Relaxed structures: P63/mmc Mg(0001) on P63/mcm Y5Si3(0001)

7 cells of Mg(0001) on 1 of Y5Si3(0001), with [5-4-10] along [11-20]; the film is strained by +1.5% and +1.5% in the plane and −0.6% along its normal. The learned potential PET-MAD placed the film on the substrate, for up to three pairs of terminations. DFT then relaxed up to 6 Å on each side of the interface, with the rest of the substrate held and the rest of the film rigid, and the same atoms of each slab alone.

The interface (Mg35Si12Y20), relaxed in r2SCAN+rVV10:
67
Lattice="8.4368 0 0 -4.2184 7.3065 0 0 0 38.4" pbc="T T F"
Y 4.219 2.435 7.102
Si 3.308 0.134 8.565
Si 6.665 2.792 8.563
Si 2.684 4.371 8.559
Y 1.001 1.861 8.706
Y -3.102 5.506 8.705
Y 2.105 7.242 8.703
Y 0.001 4.868 9.957
Y 4.218 2.435 10.204
Y 2.071 0.002 11.719
Y 7.4 1.791 11.72
Si 1.621 2.872 11.668
Si -2.537 4.468 11.665
Y 3.185 5.513 11.721
Si 0.923 7.272 11.666
Y 4.218 2.435 13.275
Y 0 4.871 13.275
Y 1.036 1.799 14.836
Y 5.252 5.513 14.844
Y 2.151 7.296 14.842
Si 6.773 2.873 14.886
Si 2.568 4.441 14.886
Si -0.895 7.301 14.892
Y 4.227 2.422 16.422
Y 0.002 4.864 16.478
Y 2.096 0.006 17.944
Y 3.181 5.469 17.949
Y 7.395 1.795 17.957
Si 1.663 2.901 18.078
Si -2.525 4.401 18.08
Si 0.868 7.277 18.07
Mg 4.251 2.424 19.355
Y 0.003 4.869 19.733
Mg 0.846 1.662 20.691
Mg -3.162 5.737 20.714
Mg 2.33 7.167 20.692
Mg 3.488 0.349 21.248
Mg 6.432 2.827 21.244
Mg 2.803 4.124 21.238
Mg 0.044 4.9 23.192
Mg 5.014 0.758 23.677
Mg -0.531 1.737 23.666
Mg 2.429 2.631 23.697
Mg 5.344 3.941 23.666
Mg 3.062 5.953 23.666
Mg -2.394 6.96 23.674
Mg 6.657 0.341 26.198
Mg 1.233 1.384 26.198
Mg 4.246 2.428 26.198
Mg -1.177 3.472 26.198
Mg 1.836 4.516 26.198
Mg 4.849 5.559 26.198
Mg -0.575 6.603 26.198
Mg 4.849 0.686 28.778
Mg -0.575 1.73 28.778
Mg 2.438 2.774 28.778
Mg 5.451 3.818 28.778
Mg 0.028 4.861 28.778
Mg 3.041 5.905 28.778
Mg -2.383 6.949 28.778
Mg 6.657 0.34 31.375
Mg 1.233 1.383 31.375
Mg 4.246 2.427 31.375
Mg -1.177 3.471 31.375
Mg 1.836 4.515 31.375
Mg 4.849 5.559 31.375
Mg -0.575 6.602 31.375

The strained slab of P63/mmc Mg(0001) alone (Mg35), relaxed in r2SCAN+rVV10:
35
Lattice="8.4368 0 0 -4.2184 7.3065 0 0 0 24" pbc="T T F"
Mg 6.654 0.323 6.803
Mg 1.231 1.366 6.804
Mg 4.244 2.41 6.803
Mg -1.18 3.454 6.803
Mg 1.833 4.498 6.804
Mg 4.847 5.541 6.804
Mg -0.577 6.585 6.803
Mg 4.865 0.668 9.438
Mg -0.559 1.712 9.438
Mg 2.454 2.756 9.438
Mg 5.468 3.8 9.438
Mg 0.043 4.843 9.438
Mg 3.057 5.887 9.437
Mg -2.366 6.931 9.438
Mg 6.662 0.319 11.998
Mg 1.238 1.362 11.998
Mg 4.251 2.406 11.998
Mg -1.173 3.45 11.998
Mg 1.841 4.494 11.998
Mg 4.854 5.537 11.998
Mg -0.57 6.581 11.998
Mg 4.854 0.664 14.577
Mg -0.57 1.708 14.577
Mg 2.443 2.752 14.577
Mg 5.456 3.796 14.577
Mg 0.033 4.839 14.577
Mg 3.046 5.883 14.577
Mg -2.378 6.927 14.577
Mg 6.662 0.318 17.174
Mg 1.238 1.361 17.174
Mg 4.251 2.405 17.174
Mg -1.173 3.449 17.174
Mg 1.841 4.493 17.174
Mg 4.854 5.537 17.174
Mg -0.57 6.58 17.174

The interface (Mg35Si12Y20), relaxed in r2SCAN+rVV10:
67
Lattice="8.4368 0 0 -4.2184 7.3065 0 0 0 38.4" pbc="T T F"
Y 1.134 1.966 7.489
Y -3.084 5.344 7.486
Y 1.949 7.305 7.489
Si 3.157 -0.001 7.571
Si 6.857 2.733 7.572
Si 2.64 4.569 7.576
Y 4.22 2.434 8.817
Y -0.001 4.87 8.816
Y 2.092 0 10.521
Si 5.141 0.001 10.501
Y -1.044 1.811 10.522
Si 1.652 2.855 10.498
Si -2.567 4.451 10.5
Y 3.173 5.497 10.52
Y 4.218 2.435 12.088
Y 0 4.871 12.088
Y 1.037 1.79 13.665
Si 6.766 2.888 13.711
Si 2.562 4.438 13.701
Y -3.188 5.523 13.657
Si -0.885 7.305 13.706
Y 2.16 7.305 13.661
Y 4.221 2.439 15.29
Y 0 4.874 15.28
Y 2.077 0.022 16.783
Y 7.395 1.8 16.784
Y 3.184 5.497 16.769
Si 5.09 0.003 16.874
Si 1.674 2.897 16.886
Si -2.537 4.409 16.895
Y 0.006 4.872 18.429
Y 4.229 2.433 18.483
Mg 0.939 1.786 19.607
Mg -3.135 5.62 19.596
Mg 2.241 7.215 19.615
Mg 3.323 0.237 20.586
Mg 6.57 2.769 20.594
Mg 2.781 4.312 20.587
Mg 0.013 4.867 21.387
Mg 4.217 7.285 22.469
Mg 5.386 0.922 22.944
Mg 2.366 2.165 22.977
Mg 4.93 4.163 22.966
Mg -0.636 2.929 23.396
Mg 2 5.255 23.4
Mg -1.333 6.383 23.4
Mg 3.623 0.694 25.775
Mg 0.61 1.738 25.775
Mg 6.034 2.781 25.775
Mg 3.021 3.825 25.775
Mg 0.008 4.869 25.775
Mg -3.006 5.913 25.775
Mg 2.418 6.957 25.775
Mg 5.429 1.043 28.354
Mg 2.416 2.087 28.354
Mg -0.597 3.13 28.354
Mg 4.827 4.174 28.354
Mg 1.813 5.218 28.354
Mg -1.2 6.262 28.354
Mg -4.213 7.306 28.354
Mg 3.623 0.694 30.951
Mg 0.609 1.738 30.951
Mg 6.033 2.782 30.951
Mg 3.02 3.826 30.951
Mg 0.007 4.869 30.951
Mg -3.006 5.913 30.951
Mg 2.417 6.957 30.951

The interface (Mg35Si12Y20), relaxed in r2SCAN+rVV10:
67
Lattice="8.4368 0 0 -4.2184 7.3065 0 0 0 38.4" pbc="T T F"
Y 4.214 2.443 7.378
Y -0.003 4.863 7.378
Si 6.734 2.942 8.839
Si 2.519 4.362 8.842
Si -0.821 7.302 8.835
Y 6.372 0 9.077
Y 1.031 1.79 9.083
Y -3.186 5.518 9.092
Y 4.217 2.433 10.517
Y 0.006 4.868 10.517
Si 5.135 0.001 12.078
Y -1.032 1.788 12.136
Si 1.654 2.859 12.079
Si -2.564 4.447 12.075
Y 3.186 5.518 12.139
Y -2.151 7.306 12.137
Y 4.218 2.435 13.7
Y 0 4.871 13.7
Y 6.359 0.004 15.216
Y 1.048 1.815 15.207
Y 5.253 5.507 15.222
Si 3.33 0.011 15.299
Si 6.762 2.884 15.306
Si 2.572 4.441 15.285
Y 0 4.881 16.87
Y 4.209 2.436 17.034
Y 2.066 0.014 18.209
Y 7.386 1.807 18.185
Y 3.174 5.492 18.189
Si 1.611 2.928 18.421
Si -2.507 4.441 18.409
Si 0.869 7.246 18.44
Mg 0.01 4.882 20.138
Mg 3.722 0.691 20.878
Mg 0.68 1.666 20.853
Mg 5.991 2.894 20.868
Mg 2.952 3.72 20.863
Mg -3.138 5.867 20.871
Mg 2.432 7.083 20.854
Mg -0.574 3.121 23.338
Mg 1.771 5.232 23.31
Mg -1.199 6.193 23.304
Mg 5.433 1.028 23.431
Mg 2.407 2.043 23.424
Mg 4.811 4.146 23.419
Mg 4.218 7.297 23.482
Mg 3.627 0.694 25.951
Mg 0.614 1.737 25.951
Mg 6.037 2.781 25.951
Mg 3.024 3.825 25.951
Mg 0.011 4.869 25.951
Mg -3.002 5.912 25.951
Mg 2.422 6.956 25.951
Mg 5.433 1.042 28.53
Mg 2.42 2.086 28.53
Mg -0.594 3.13 28.53
Mg 4.83 4.174 28.53
Mg 1.817 5.218 28.53
Mg -1.196 6.261 28.53
Mg -4.209 7.305 28.53
Mg 3.626 0.694 31.127
Mg 0.613 1.738 31.127
Mg 6.037 2.781 31.127
Mg 3.023 3.825 31.127
Mg 0.01 4.869 31.127
Mg -3.003 5.913 31.127
Mg 2.421 6.957 31.127
